Relaxed structures from a DFT study of the As vacancy at the Ga core of the 90° Shockley partial in GaAs (F-43m)

They can include metastable forms and reference structures, such as a clean host or a free molecule. Learned potentials proposed many of the starting structures, and made any amorphous part.

The defect in the dipole's cell (As287Ga288, charge -3), relaxed in r2SCAN:
575
Lattice="19.6274 -19.6999 0.0151 21.968 19.6999 -0.0305 0 0 16.0337" pbc="T T T"
As 20.449 -16.828 0.026
Ga 22.736 -15.998 0.022
As 15.677 -13.543 0.02
As 22.63 -13.542 0.016
Ga 17.993 -12.718 0.021
Ga 24.913 -12.691 0.014
As 10.974 -10.276 0.02
As 17.962 -10.252 0.02
As 24.877 -10.249 0.01
Ga 13.294 -9.415 0.02
Ga 20.282 -9.436 0.017
As 20.311 -6.978 0.022
As 27.185 -7.001 0.003
As 13.327 -6.918 0.006
Ga 22.632 -6.153 0.015
Ga 29.487 -6.204 0.009
Ga 8.581 -6.146 0.009
Ga 15.678 -6.116 0.036
As 29.51 -3.779 -0.007
As 22.742 -3.7 0.021
Ga 3.808 -2.872 0.011
Ga 18.149 -2.85 0.038
Ga 25.068 -2.868 0.008
As 25.378 -0.427 0.001
As 38.232 -0.43 -0.005
Ga 35.878 0.332 0.02
Ga 1.164 0.415 0.043
Ga 7.853 0.407 0.009
As 35.442 2.802 0.002
As 21.122 2.864 0.021
As 14.393 3.06 -0.002
Ga 30.578 3.564 0.012
Ga 23.474 3.684 0.015
Ga 37.741 3.688 0
Ga 16.675 3.79 0.011
As 23.58 6.147 0.007
As 30.597 6.07 -0.005
As 16.722 6.214 0.002
Ga 32.935 6.919 -0.004
Ga 19.017 7.011 0.002
Ga 25.918 6.952 0.007
As 25.943 9.42 -0.002
As 19.026 9.454 -0.002
Ga 14.438 10.22 0
Ga 28.27 10.234 -0.001
Ga 21.325 10.268 -0.005
As 14.41 12.644 0.012
As 21.283 12.719 -0.009
As 28.238 12.704 -0.013
Ga 16.68 13.51 -0.015
Ga 23.582 13.539 -0.012
As 23.481 15.992 -0.017
Ga 18.849 16.811 -0.017
As 15.776 -3.65 0.055
Ga 31.805 -3.022 0.056
As 3.505 -0.416 0.081
As 18.41 -0.402 0.093
Ga 20.776 0.418 0.05
Ga 14.013 0.669 0.171
As 32.236 -0.654 0.298
Ga 11.662 0.897 0.623
As 12.17 -3.484 1.912
As 34.626 -0.517 1.921
As 10.988 2.887 1.91
As 16.987 -16.828 2.026
Ga 19.283 -15.994 2.027
As 19.172 -13.536 2.022
As 26.066 -13.53 2.003
Ga 14.46 -12.764 2.024
Ga 21.476 -12.716 2.018
As 14.459 -10.269 2.019
As 21.439 -10.261 2.017
As 28.312 -10.254 1.992
Ga 30.617 -9.474 2
Ga 9.81 -9.43 2.026
Ga 16.79 -9.436 2.026
Ga 23.742 -9.429 2.015
As 30.602 -7.057 2.004
As 16.825 -6.963 2.037
As 23.766 -6.98 2.016
As 9.806 -6.927 2.015
Ga 32.898 -6.277 2.042
Ga 19.166 -6.151 2.028
Ga 26.075 -6.157 2.007
Ga 12.138 -6.045 1.986
As 5.014 -3.689 2.022
As 19.279 -3.692 2.039
As 26.168 -3.71 2.01
Ga 21.624 -2.864 2.026
Ga 28.487 -2.899 2.008
Ga 35.108 -2.903 1.996
Ga 7.315 -2.803 2.009
Ga 14.632 -2.73 2.039
As 21.907 -0.415 2.039
As 28.723 -0.446 1.976
Ga 24.275 0.409 2.012
Ga 39.312 0.413 2.002
As 31.712 2.749 2.043
As 4.273 2.867 2.008
As 17.68 2.872 2.031
As 24.626 2.858 2.013
Ga 34.161 3.527 2.004
Ga 27.021 3.636 2.01
Ga 6.539 3.723 1.986
Ga 20.003 3.691 2.027
Ga 13.223 3.829 1.996
As 34.101 6.047 1.997
As 27.084 6.117 2.006
As 13.271 6.247 1.998
As 20.118 6.152 2.011
Ga 29.439 6.905 2.014
Ga 8.713 7.017 1.952
Ga 15.579 6.998 2.01
Ga 22.435 6.973 2.01
As 15.583 9.429 2.008
As 22.468 9.435 2.003
As 29.455 9.404 2.001
Ga 17.871 10.261 2.003
Ga 24.784 10.255 2.001
As 17.829 12.704 1.996
As 24.754 12.718 1.996
Ga 20.116 13.532 1.995
Ga 27.068 13.547 1.991
As 20.014 15.979 1.987
Ga 22.29 16.815 1.986
As 22.011 19.274 1.996
As 32.886 -3.872 2.061
Ga 31.074 0.341 2.135
Ga 4.693 0.419 2.073
Ga 17.27 0.431 2.114
As 7.095 -0.351 2.18
As 14.864 -0.295 2.248
Ga 35.831 0.353 3.895
As 9.873 6.235 3.942
As 20.457 -16.826 4.028
Ga 22.747 -15.999 4.024
As 15.678 -13.55 4.024
As 22.63 -13.546 4.019
Ga 17.993 -12.723 4.023
Ga 24.921 -12.72 4.011
As 10.973 -10.284 4.028
As 17.966 -10.259 4.024
As 24.873 -10.274 4.014
Ga 27.168 -9.458 4.001
Ga 13.29 -9.409 4.012
Ga 20.285 -9.44 4.021
As 20.319 -6.983 4.024
As 27.163 -7.028 4.01
As 13.31 -6.905 3.999
Ga 29.466 -6.263 4.005
Ga 22.637 -6.151 4.019
Ga 8.621 -6.126 4.031
Ga 15.665 -6.104 4.034
As 29.479 -3.855 4.009
As 22.751 -3.7 4.021
As 36.23 -3.738 4.009
As 8.549 -3.613 4.036
As 15.746 -3.632 4.046
Ga 10.965 -3.197 4.005
Ga 3.792 -2.881 4.023
Ga 25.076 -2.871 4.018
Ga 18.133 -2.847 4.038
As 3.492 -0.425 4.02
As 25.363 -0.426 4.022
As 38.207 -0.427 3.99
Ga 1.159 0.418 4.016
Ga 20.783 0.418 4.043
As 28.151 2.796 4.034
As 35.433 2.816 4.002
As 7.654 2.895 3.993
As 14.259 2.905 4.002
As 21.135 2.864 4.023
Ga 16.567 3.698 4.032
Ga 23.483 3.686 4.015
Ga 37.741 3.682 3.992
Ga 9.877 3.809 3.976
As 16.677 6.15 4.017
As 30.595 6.065 4.037
As 23.588 6.151 4.01
Ga 32.936 6.91 4.003
Ga 12.155 7.047 4.002
Ga 18.981 6.973 4.014
Ga 25.925 6.96 4.005
As 19.009 9.426 4.006
As 25.955 9.433 4.002
As 12.134 9.465 4.002
Ga 14.446 10.225 4.015
Ga 28.285 10.249 4.002
Ga 21.311 10.253 4.006
As 14.421 12.643 4.024
As 21.273 12.707 4.001
As 28.262 12.733 3.998
Ga 16.685 13.523 4.004
Ga 23.573 13.53 3.999
As 23.468 15.984 3.993
Ga 18.859 16.82 3.992
Ga 31.752 -3.046 4.052
As 18.417 -0.4 4.091
Ga 27.73 0.33 4.061
Ga 30.575 3.559 4.061
Ga 8.442 0.517 4.171
As 31.413 -0.663 4.303
Ga 13.477 0.529 4.271
Ga 10.913 0.489 5.106
As 10.991 2.893 5.916
As 16.972 -16.827 6.034
Ga 19.276 -16.001 6.031
As 19.166 -13.541 6.03
As 26.07 -13.526 6.014
Ga 14.495 -12.723 6.026
Ga 21.472 -12.722 6.024
As 21.433 -10.265 6.026
As 28.316 -10.256 6.002
As 14.475 -10.245 6.014
Ga 30.614 -9.452 6.022
Ga 9.809 -9.436 6.036
Ga 16.803 -9.428 6.025
Ga 23.736 -9.434 6.015
As 16.838 -6.962 6.022
As 23.758 -6.986 6.023
As 30.6 -7.033 6.022
As 9.81 -6.938 6.04
Ga 32.903 -6.262 6.038
Ga 19.175 -6.151 6.025
Ga 26.067 -6.17 6.017
Ga 12.154 -6.098 6.026
As 32.867 -3.85 6.05
As 5.002 -3.706 6.023
As 19.292 -3.696 6.025
As 26.151 -3.73 6.022
Ga 21.635 -2.867 6.024
Ga 28.449 -2.893 5.994
Ga 35.078 -2.898 6.004
As 28.988 -0.53 5.95
As 6.946 -0.377 5.973
As 21.925 -0.419 6.024
As 34.866 -0.442 5.965
Ga 4.615 0.419 6.001
Ga 24.264 0.412 6.019
Ga 39.307 0.415 6
As 4.274 2.874 6.006
As 17.683 2.867 6.032
As 24.617 2.862 6.021
Ga 34.23 3.646 6.019
Ga 6.546 3.728 5.998
Ga 20.007 3.687 6.023
Ga 26.996 3.666 6.016
Ga 13.236 3.803 5.995
As 20.12 6.149 6.017
As 27.074 6.138 6.014
As 34.149 6.125 6.01
As 13.265 6.228 6.009
Ga 29.425 6.934 6.022
Ga 8.724 7.009 5.964
Ga 15.572 6.992 6.019
Ga 22.439 6.969 6.014
As 15.583 9.423 6.018
As 22.469 9.43 6.01
As 29.449 9.42 6.013
Ga 24.785 10.247 6.009
Ga 17.873 10.256 6.01
As 17.835 12.698 6.004
As 24.751 12.71 6.003
Ga 20.119 13.539 6.005
Ga 27.064 13.535 6.007
As 20.022 15.989 5.998
Ga 22.3 16.825 6.001
As 22.038 19.286 6.001
As 12.204 -3.577 6.058
Ga 7.293 -2.812 6.066
Ga 14.631 -2.739 6.062
Ga 17.245 0.429 6.085
As 31.896 2.788 6.056
As 14.829 -0.287 6.19
Ga 32.523 0.374 6.151
As 10.344 -0.36 7.533
Ga 27.765 0.342 7.904
Ga 9.894 3.76 7.933
As 20.457 -16.827 8.033
Ga 22.744 -16 8.023
As 15.676 -13.543 8.036
As 22.634 -13.543 8.024
Ga 17.992 -12.718 8.035
Ga 24.916 -12.689 8.006
As 10.974 -10.281 8.044
As 17.961 -10.252 8.034
As 24.877 -10.247 8.017
Ga 13.301 -9.437 8.024
Ga 20.282 -9.436 8.03
Ga 27.178 -9.437 8.007
As 13.343 -6.953 8.011
As 20.31 -6.978 8.035
As 27.184 -7.001 8.02
Ga 22.631 -6.152 8.029
Ga 29.486 -6.204 8.027
Ga 8.592 -6.131 8.045
Ga 15.688 -6.134 8.027
As 29.507 -3.779 8.011
As 36.221 -3.75 8.005
As 15.8 -3.673 8.021
As 22.742 -3.699 8.033
Ga 3.822 -2.867 8.039
Ga 18.169 -2.861 8.032
Ga 25.068 -2.867 8.023
Ga 10.8 -2.743 7.96
As 3.562 -0.407 8.046
As 18.489 -0.416 8.021
As 25.376 -0.425 8.007
As 38.226 -0.43 8.011
Ga 35.874 0.333 8.038
Ga 1.202 0.419 8.033
Ga 8.037 0.403 7.995
Ga 20.826 0.417 8.023
As 28.157 2.807 8
As 35.441 2.802 8.019
As 7.655 2.872 7.997
As 21.138 2.867 8.028
As 14.365 3.025 8.016
Ga 30.576 3.562 8.03
Ga 23.483 3.688 8.026
Ga 37.74 3.688 8.015
Ga 16.645 3.771 8.034
As 30.596 6.068 8.014
As 9.859 6.198 7.959
As 16.719 6.203 8.025
As 23.585 6.15 8.021
Ga 32.934 6.917 8.016
Ga 12.14 7.025 8.008
Ga 19.013 7.007 8.022
Ga 25.922 6.956 8.023
As 12.131 9.446 8.006
As 25.947 9.425 8.017
As 19.027 9.452 8.016
Ga 14.438 10.225 8.02
Ga 28.274 10.24 8.02
Ga 21.327 10.27 8.014
As 14.41 12.649 8.03
As 21.287 12.722 8.009
As 28.247 12.712 8.013
Ga 16.68 13.513 8.003
Ga 23.587 13.544 8.009
As 23.491 15.999 8.004
Ga 18.849 16.813 8
As 8.512 -3.669 8.052
Ga 31.802 -3.022 8.074
As 32.228 -0.654 8.317
Ga 13.916 0.637 8.318
Ga 11.684 0.61 9.321
As 12.237 -3.576 9.888
As 34.623 -0.514 9.941
As 10.983 2.923 9.925
As 16.989 -16.824 10.04
Ga 19.286 -15.992 10.037
As 19.173 -13.533 10.036
As 26.057 -13.501 10.002
Ga 14.46 -12.762 10.042
Ga 21.477 -12.714 10.028
As 14.459 -10.27 10.037
As 21.436 -10.258 10.033
As 28.312 -10.255 10.006
Ga 30.614 -9.467 10.022
Ga 9.811 -9.413 10.047
Ga 16.79 -9.436 10.041
Ga 23.741 -9.429 10.027
As 30.6 -7.052 10.024
As 16.824 -6.964 10.047
As 23.762 -6.978 10.033
As 9.824 -6.913 10.04
Ga 19.164 -6.152 10.042
Ga 26.071 -6.156 10.025
Ga 12.165 -6.058 9.978
As 5.035 -3.675 10.049
As 19.282 -3.692 10.049
As 26.162 -3.707 10.029
Ga 21.627 -2.862 10.039
Ga 28.482 -2.897 10.027
Ga 35.107 -2.899 10.013
Ga 14.675 -2.801 10.017
As 21.922 -0.413 10.041
As 28.713 -0.444 9.995
Ga 24.283 0.411 10.023
Ga 39.323 0.417 10.006
As 4.258 2.869 10.016
As 17.721 2.875 10.033
As 24.632 2.86 10.027
Ga 34.161 3.527 10.022
Ga 27.024 3.638 10.027
Ga 20.028 3.702 10.036
Ga 6.504 3.762 9.968
Ga 13.218 3.838 9.991
As 34.101 6.047 10.016
As 27.087 6.12 10.023
As 20.133 6.16 10.026
As 13.276 6.254 10.022
Ga 29.441 6.912 10.032
Ga 8.716 7.015 9.961
Ga 15.582 7.004 10.026
Ga 22.447 6.982 10.026
As 15.585 9.433 10.025
As 22.476 9.442 10.02
As 29.461 9.411 10.02
Ga 17.873 10.264 10.019
Ga 24.791 10.264 10.02
As 17.831 12.706 10.013
As 24.765 12.727 10.015
Ga 20.117 13.535 10.011
Ga 27.08 13.562 10.02
As 20.015 15.982 10.002
Ga 22.291 16.819 10
As 22.026 19.279 9.985
Ga 32.897 -6.273 10.061
As 32.885 -3.869 10.079
Ga 7.349 -2.795 10.085
As 15.218 -0.396 10.101
As 7.101 -0.335 10.139
Ga 4.707 0.425 10.055
Ga 17.501 0.419 10.069
As 31.71 2.748 10.061
Ga 31.066 0.34 10.156
As 11.771 -0.376 11.635
Ga 11.181 -2.755 11.944
Ga 35.84 0.354 11.908
Ga 9.867 3.809 11.945
As 20.448 -16.825 12.042
Ga 22.734 -15.994 12.037
As 15.679 -13.544 12.044
As 22.625 -13.542 12.033
Ga 17.995 -12.718 12.041
Ga 24.913 -12.712 12.022
As 10.976 -10.28 12.044
As 17.963 -10.252 12.045
As 24.87 -10.268 12.029
Ga 27.167 -9.459 12.017
Ga 13.293 -9.401 12.033
Ga 20.283 -9.435 12.04
As 20.311 -6.976 12.046
As 27.162 -7.029 12.027
As 13.313 -6.906 12.015
Ga 29.463 -6.26 12.023
Ga 22.632 -6.149 12.039
Ga 8.665 -6.017 12.046
As 29.477 -3.853 12.026
As 22.742 -3.696 12.044
As 36.231 -3.737 12.024
As 8.699 -3.505 12.049
Ga 3.785 -2.879 12.033
Ga 25.069 -2.868 12.038
As 3.477 -0.421 12.002
As 25.348 -0.422 12.049
As 38.219 -0.425 12
Ga 1.15 0.418 12.015
As 35.437 2.817 12.018
As 14.292 2.888 11.98
As 21.154 2.871 12.037
As 7.579 3.014 12.003
Ga 16.593 3.695 12.027
Ga 23.496 3.693 12.032
Ga 37.744 3.686 12.009
As 16.689 6.147 12.026
As 9.859 6.237 11.963
As 23.6 6.159 12.026
Ga 32.936 6.915 12.02
Ga 12.145 7.043 12.02
Ga 18.989 6.975 12.028
Ga 25.936 6.973 12.022
As 19.012 9.427 12.021
As 25.97 9.448 12.019
As 12.133 9.462 12.021
Ga 14.444 10.225 12.031
Ga 21.313 10.254 12.022
Ga 28.302 10.281 12.017
As 14.421 12.643 12.04
As 21.273 12.708 12.017
As 28.305 12.771 12.014
Ga 16.684 13.524 12.019
Ga 23.572 13.531 12.014
As 23.463 15.985 12.008
Ga 18.86 16.821 12.006
Ga 15.668 -6.114 12.053
As 15.764 -3.648 12.064
Ga 31.749 -3.045 12.069
Ga 18.148 -2.852 12.056
As 18.509 -0.41 12.112
Ga 27.719 0.331 12.082
Ga 14.055 0.421 12.063
Ga 20.844 0.419 12.07
As 28.148 2.797 12.052
Ga 30.575 3.561 12.079
As 30.596 6.067 12.054
Ga 8.051 0.625 12.242
As 31.406 -0.662 12.325
Ga 10.28 0.605 13.251
As 10.958 2.909 13.934
As 19.167 -13.54 14.048
As 26.049 -13.498 14.043
Ga 14.495 -12.714 14.048
Ga 21.472 -12.721 14.044
As 21.432 -10.264 14.044
As 28.314 -10.255 14.021
As 14.471 -10.231 14.042
Ga 30.613 -9.453 14.038
Ga 9.812 -9.419 14.045
Ga 23.736 -9.437 14.036
As 23.757 -6.987 14.042
As 30.6 -7.034 14.038
As 9.821 -6.92 14.045
Ga 26.066 -6.17 14.034
Ga 12.16 -6.061 14.036
As 4.997 -3.711 14.029
As 26.149 -3.729 14.04
As 12.224 -3.57 14.039
Ga 28.447 -2.892 14.011
Ga 35.08 -2.898 14.02
Ga 7.292 -2.819 14.011
As 28.984 -0.529 13.967
As 6.747 -0.404 14.047
As 34.873 -0.442 13.978
Ga 4.472 0.414 14.049
Ga 39.311 0.415 14.015
As 4.238 2.877 14.031
As 17.701 2.874 14.04
As 24.615 2.864 14.044
Ga 34.233 3.647 14.035
Ga 13.245 3.742 13.989
Ga 20.022 3.692 14.035
Ga 26.995 3.669 14.035
Ga 6.494 3.767 14.032
As 27.076 6.141 14.032
As 34.151 6.127 14.025
As 13.263 6.185 14.009
As 20.127 6.152 14.032
Ga 29.426 6.94 14.037
Ga 8.715 7.01 13.982
Ga 15.565 6.978 14.025
Ga 22.444 6.971 14.029
As 15.579 9.412 14.031
As 22.47 9.431 14.025
As 29.454 9.428 14.027
Ga 24.786 10.247 14.022
Ga 17.87 10.25 14.024
As 17.832 12.694 14.019
As 24.75 12.708 14.016
Ga 20.116 13.536 14.02
Ga 27.062 13.534 14.008
As 20.018 15.987 14.014
Ga 22.294 16.825 14.014
As 22.042 19.288 14.016
As 16.972 -16.828 14.053
Ga 19.275 -16.001 14.051
Ga 16.801 -9.418 14.051
As 16.829 -6.951 14.057
Ga 32.903 -6.262 14.054
Ga 19.168 -6.145 14.053
As 32.869 -3.85 14.065
As 19.281 -3.688 14.062
Ga 21.627 -2.863 14.053
Ga 14.636 -2.79 14.092
As 21.912 -0.414 14.084
Ga 17.345 0.429 14.1
Ga 24.255 0.414 14.057
As 31.899 2.789 14.071
As 14.972 -0.343 14.179
Ga 32.53 0.374 14.164
As 10.092 -0.455 15.522
Ga 10.785 -2.801 15.924
Ga 27.766 0.343 15.925
Ga 27.177 -9.437 16.026
As 36.222 -3.753 16.021
As 8.486 -3.685 16.031
As 28.158 2.808 16.018
As 7.638 2.882 16.005
Ga 9.88 3.779 15.953
As 9.852 6.209 15.983
Ga 12.146 7.008 16.01
As 12.133 9.433 16.016
